Relaxed surfaces of BeB2GeN4 (I-42m)

Miller indices refer to the conventional cell with roughly a = 4.0 Å, c = 7.7 Å. A slab's termination, or an adsorbate's site, needn't be the most stable one. Unless it was free, the lattice is the bulk crystal's, which may come from another functional.

A (102) slab (16 B, 8 Be, 8 Ge and 32 N atoms), relaxed in r2SCAN:
64
Lattice="3.8591 0 0 0 11.0869 0 0 0 23.8373" pbc="T T F"
N 2.592 2.747 7.037
N 2.806 8.19 6.969
N 2.943 0.213 7.128
Ge 2.041 9.752 7.145
Be 2.059 4.307 7.236
N 2.909 5.678 7.205
B 2.167 6.902 7.328
B 2.096 1.44 7.378
N 0.924 6.963 8.29
N 0.955 1.326 8.379
Ge 3.84 2.89 8.353
B 0.029 5.634 8.352
Be 3.855 8.393 8.403
B 0.001 0.067 8.463
N 0.986 4.394 8.494
N 0.866 9.848 8.529
N 2.826 0.063 9.728
N 2.91 5.544 9.832
Be 1.927 1.538 9.867
N 2.86 2.956 9.941
B 1.929 4.291 9.85
Ge 1.907 7.041 9.853
N 2.93 8.556 9.884
B 1.939 9.818 9.865
N 0.904 4.266 11.105
N 0.997 9.747 11.149
Ge 3.849 0.176 11.233
B 3.85 2.945 11.205
Be 3.838 5.707 11.226
B 3.843 8.478 11.221
N 1.002 1.681 11.278
N 0.891 7.159 11.352
N 2.82 8.469 12.485
B 1.92 1.596 12.632
N 2.932 2.86 12.559
Ge 1.919 4.365 12.604
B 1.913 7.15 12.616
Be 1.908 9.922 12.611
N 2.834 0.275 12.732
N 2.927 5.881 12.688
N 0.931 1.585 13.897
B 3.858 0.25 13.987
Be 3.856 3.004 13.971
B 0.009 5.81 13.973
N 1.001 7.072 13.953
Ge 3.836 8.587 13.985
N 0.98 10.084 14.005
N 0.897 4.479 14.11
N 2.915 0.147 15.344
N 2.795 5.78 15.308
B 1.931 4.474 15.375
Be 1.925 7.235 15.435
Ge 1.91 1.652 15.485
N 2.885 3.215 15.459
N 2.853 8.665 15.547
B 1.958 9.994 15.485
B 0.167 3.102 16.46
B 0.238 8.726 16.51
Be 0.129 0.234 16.601
N 0.979 9.95 16.632
N 1.014 4.328 16.709
Ge 0.111 5.876 16.692
N 0.663 1.794 16.8
N 0.876 7.438 16.868

A (102) slab (32 B, 16 Be, 16 Ge and 64 N atoms), relaxed in r2SCAN:
128
Lattice="7.7182 0 0 0 11.0869 0 0 0 25.2225" pbc="T T F"
N 6.661 8.233 7.009
N 6.402 2.807 7.102
Be 5.861 4.358 7.135
N 6.83 0.268 7.188
N 6.788 5.691 7.224
B 5.951 1.466 7.307
B 6.078 6.937 7.334
Ge 5.945 9.811 7.255
N 4.327 4.521 7.736
Be 0.397 8.459 7.834
B 0.394 5.697 7.897
N 4.279 9.896 7.871
B 0.474 0.137 7.976
N 4.56 1.318 7.97
N 0.997 6.994 8.166
N 4.726 6.964 8.244
Ge 0.061 2.93 8.276
Ge 3.757 2.932 8.297
B 3.861 0.062 8.43
N 1.027 1.419 8.374
N 1.083 4.43 8.397
N 1.03 9.924 8.351
B 3.934 5.66 8.515
Be 3.861 8.458 8.465
N 2.892 0.086 9.588
B 1.927 9.856 9.596
Be 1.92 1.537 9.734
B 1.934 4.33 9.701
N 2.972 5.581 9.688
Ge 1.876 7.087 9.694
N 2.935 8.576 9.815
N 2.86 2.99 9.867
Ge 5.787 7.054 9.885
N 6.384 0.019 9.954
N 6.749 2.957 9.97
N 6.608 5.484 9.999
N 6.757 8.581 10.012
Be 5.855 1.546 10.063
B 5.979 4.248 10.224
B 5.924 9.783 10.285
N 0.928 4.283 11.046
N 4.743 4.228 11.136
N 1 9.761 11.099
Ge 3.845 0.175 11.169
Ge 7.698 0.169 11.186
N 1.018 1.674 11.246
B 0.049 2.934 11.203
B 3.846 2.932 11.231
Be 3.857 5.729 11.217
Be 7.706 5.718 11.226
B 0.031 8.483 11.212
B 3.8 8.45 11.245
N 4.767 9.691 11.227
N 4.817 1.711 11.302
N 0.927 7.151 11.296
N 4.725 7.166 11.361
N 2.921 2.852 12.511
Ge 1.923 4.367 12.544
N 2.817 8.453 12.475
Be 1.912 9.909 12.508
B 1.917 1.58 12.577
N 6.8 2.873 12.577
N 2.94 5.868 12.646
B 1.928 7.138 12.555
B 5.776 7.162 12.645
N 6.691 8.475 12.556
N 2.832 0.266 12.667
N 6.676 0.289 12.747
B 5.787 1.603 12.667
Ge 5.782 4.375 12.679
N 6.78 5.889 12.711
Be 5.772 9.92 12.714
N 0.866 1.575 13.862
N 4.786 1.591 13.927
N 0.958 7.03 13.921
B 3.89 0.258 14.011
B 7.659 0.291 13.977
Be 3.847 3.023 13.997
Be 7.716 3.012 14.006
B 3.908 5.807 14.019
B 7.705 5.81 13.992
N 4.877 7.068 13.977
Ge 3.839 8.572 14.036
N 0.908 10.137 13.995
N 0.884 4.514 14.086
Ge 7.704 8.566 14.053
N 4.859 10.067 14.123
N 4.787 4.459 14.176
B 2.064 10.045 14.938
B 2.12 4.494 14.999
N 2.898 0.16 15.211
N 2.749 3.257 15.223
Be 1.996 7.196 15.159
Ge 1.928 1.687 15.338
N 2.89 5.784 15.253
N 2.525 8.723 15.269
N 6.795 0.166 15.408
N 6.719 5.752 15.355
Ge 5.735 1.655 15.528
N 6.831 3.16 15.535
B 5.793 4.411 15.521
Be 5.779 7.205 15.488
N 6.751 8.655 15.635
B 5.786 9.972 15.626
B 0.075 3.082 16.707
Be 0.002 0.284 16.758
N 4.942 4.312 16.825
N 4.886 7.322 16.848
B 0.002 8.68 16.793
Ge 3.921 5.812 16.947
Ge 7.616 5.809 16.925
N 4.889 9.904 16.872
N 0.867 1.777 16.979
N 4.856 1.748 17.056
B 4.333 8.604 17.247
B 4.253 3.045 17.325
N 0.7 7.424 17.252
Be 4.256 0.282 17.389
N 0.42 9.933 17.352
N 0.468 4.22 17.486
B 2.219 1.805 17.888
B 2.092 7.275 17.915
N 2.929 3.05 17.999
N 2.971 8.473 18.035
Ge 2.086 10.018 17.967
Be 2.002 4.384 18.088
N 2.542 5.935 18.12
N 2.802 0.508 18.214
